Relaxed surfaces of WO2 (P21/c)

Miller indices refer to the conventional cell with roughly a = 5.6 Å, b = 4.9 Å, c = 5.7 Å, beta = 120.5°. A slab's termination, or an adsorbate's site, needn't be the most stable one. Unless it was free, the lattice is the bulk crystal's, which may come from another functional.

A (010) slab (24 O and 12 W atoms), relaxed in r2SCAN:
36
Lattice="5.5625 0 0 2.9037 4.872 0 0 0 29.1829" pbc="T T F"
O 8.167 4.668 7.14
O 3.744 2.174 7.913
W 5.113 1.075 8.494
O 6.356 2.526 8.546
W 2.546 3.421 8.714
O 3.952 4.714 9.412
O 6.908 4.864 9.774
O 2.607 2.127 10.23
W 2.339 0.272 10.901
W 6.44 2.948 10.872
O 0.681 1.045 11.845
O 4.745 3.452 11.828
O 3.474 1.032 12.438
O 7.489 3.457 12.401
W 3.632 2.946 13.348
W 5.088 0.254 13.369
O 5.313 2.086 14.295
O 4.066 4.615 14.379
O 2.614 2.179 14.804
O 6.764 4.522 14.888
W 2.18 0.51 15.835
W 6.54 2.69 15.814
O 4.926 3.468 16.745
O 6.038 1.021 16.782
O 2.133 3.481 17.338
O 3.293 1.016 17.355
W 4.988 0.512 18.311
W 3.791 2.708 18.282
O 4.059 4.563 18.952
O 5.456 2.428 19.409
O 2.501 2.278 19.771
W 1.094 0.985 20.469
O 4.904 0.09 20.637
W 6.565 3.511 20.689
O 5.196 4.61 21.27
O 6.715 2.232 22.043

A (11-1) slab (32 O and 16 W atoms), relaxed in r2SCAN:
48
Lattice="5.5625 0 0 2.9037 6.9174 0 0 0 27.8407" pbc="T T F"
O 5.259 2.654 7.426
O 2.386 3.216 7.558
W 6.318 4.102 7.996
W 4.903 0.859 8.148
O 4.791 5.49 8.127
O 7.486 5.85 8.209
O 1.061 1.198 9
O 3.662 1.392 9.443
W 3.606 6.146 9.39
W 2.118 2.813 9.468
O 6 3.836 9.924
O 3.322 4.237 10.127
O 5.086 6.227 10.84
O 8.001 6.594 10.995
W 3.459 0.738 11.439
O 1.905 2.119 11.458
W 4.901 4.257 11.49
O 4.571 2.301 11.852
O 6.546 4.677 12.531
W 6.215 2.727 12.899
O 3.656 4.856 12.926
W 7.666 6.24 12.946
O 3.121 0.379 13.379
O 0.449 0.764 13.552
O 2.21 2.776 14.289
O 5.1 3.161 14.461
W 2.006 0.814 14.942
W 3.458 4.219 14.895
O 7.469 5.603 14.914
O 4.579 5.781 15.31
O 3.65 1.239 15.989
O 0.754 1.421 16.383
W 4.762 2.803 16.402
W 6.224 6.201 16.351
O 3.124 3.864 16.845
O 6.039 4.231 17.001
O 7.803 6.221 17.714
O 5.125 6.622 17.916
W 0.541 0.728 18.373
O 4.559 2.149 18.398
W 1.956 4.312 18.451
O 1.598 2.342 18.84
O 3.639 4.608 19.631
W 3.318 2.681 19.693
O 6.334 4.968 19.713
W 4.807 6.356 19.845
O 0.273 0.325 20.283
O 2.962 0.886 20.414

A (011) slab (32 O and 16 W atoms), relaxed in r2SCAN:
48
Lattice="5.5503 0 0 2.6646 6.925 0 0 0 28.6164" pbc="T T F"
O 1.927 1.658 7.074
O 6.17 5.245 7.062
W 5.39 6.916 7.559
W 6.827 3.457 7.668
O 5.57 3.369 8.941
O 2.627 3.575 8.854
O 2.675 6.895 9.329
O 5.42 6.911 9.359
O 4.134 1.869 10.842
W 2.872 3.436 10.797
W 7.014 6.83 10.826
W 1.186 0.064 10.861
O 1.303 2.056 10.882
W 5.334 3.461 10.906
O 6.888 4.843 10.894
O 4.072 5.031 10.898
O 5.45 6.915 12.224
O 5.502 0.026 12.453
O 2.707 3.405 12.739
O 5.416 3.452 12.909
W 5.542 6.88 14.229
O 1.357 1.376 14.311
O 4.06 1.561 14.346
W 1.431 3.372 14.286
W 3.898 3.514 14.33
O 6.819 5.325 14.271
O 3.972 5.509 14.305
W 5.338 0.005 14.388
O 5.463 3.434 15.707
O 2.622 3.481 15.878
O 5.377 6.859 16.164
O 8.094 6.896 16.392
O 1.257 1.855 17.718
O 3.991 2.042 17.722
W 5.546 3.425 17.71
O 4.026 4.829 17.734
W 3.866 0.055 17.79
W 2.457 3.449 17.82
O 6.745 5.016 17.774
W 4.143 6.822 17.756
O 5.319 6.915 19.287
O 8.124 6.9 19.257
O 5.309 3.516 19.675
O 2.702 3.311 19.762
W 4.053 3.429 20.949
W 8.154 6.894 21.057
O 3.403 5.228 21.542
O 4.709 1.64 21.555

A (100) slab (24 O and 12 W atoms), relaxed in r2SCAN:
36
Lattice="4.9106 0 0 0 5.6717 0 0 0 28.0241" pbc="T T F"
O 1.331 0.682 7.433
O 1.125 3.518 7.433
W 2.308 2.288 8.185
W 0.148 5.124 8.185
O 3.808 0.984 8.614
O 3.558 3.819 8.614
O 1.367 1.825 9.796
O 1.088 4.661 9.796
W 4.848 0.575 10.337
W 2.518 3.411 10.337
O 3.937 2.244 11.09
O 3.429 5.08 11.09
O 0.963 0.566 12.144
O 1.493 3.402 12.144
W 0.037 2.258 12.922
W 2.418 5.094 12.922
O 3.534 1.008 13.465
O 3.832 3.844 13.465
O 1.078 1.804 14.56
O 1.377 4.64 14.56
W 2.492 0.554 15.103
W 4.874 3.389 15.103
O 3.418 2.246 15.88
O 3.948 5.082 15.88
O 1.481 0.568 16.935
O 0.974 3.404 16.935
W 2.392 2.237 17.687
W 0.063 5.073 17.687
O 3.822 0.987 18.228
O 3.544 3.823 18.228
O 1.353 1.828 19.41
O 1.102 4.664 19.41
W 4.763 0.524 19.839
W 2.603 3.36 19.839
O 3.786 2.129 20.591
O 3.58 4.965 20.591
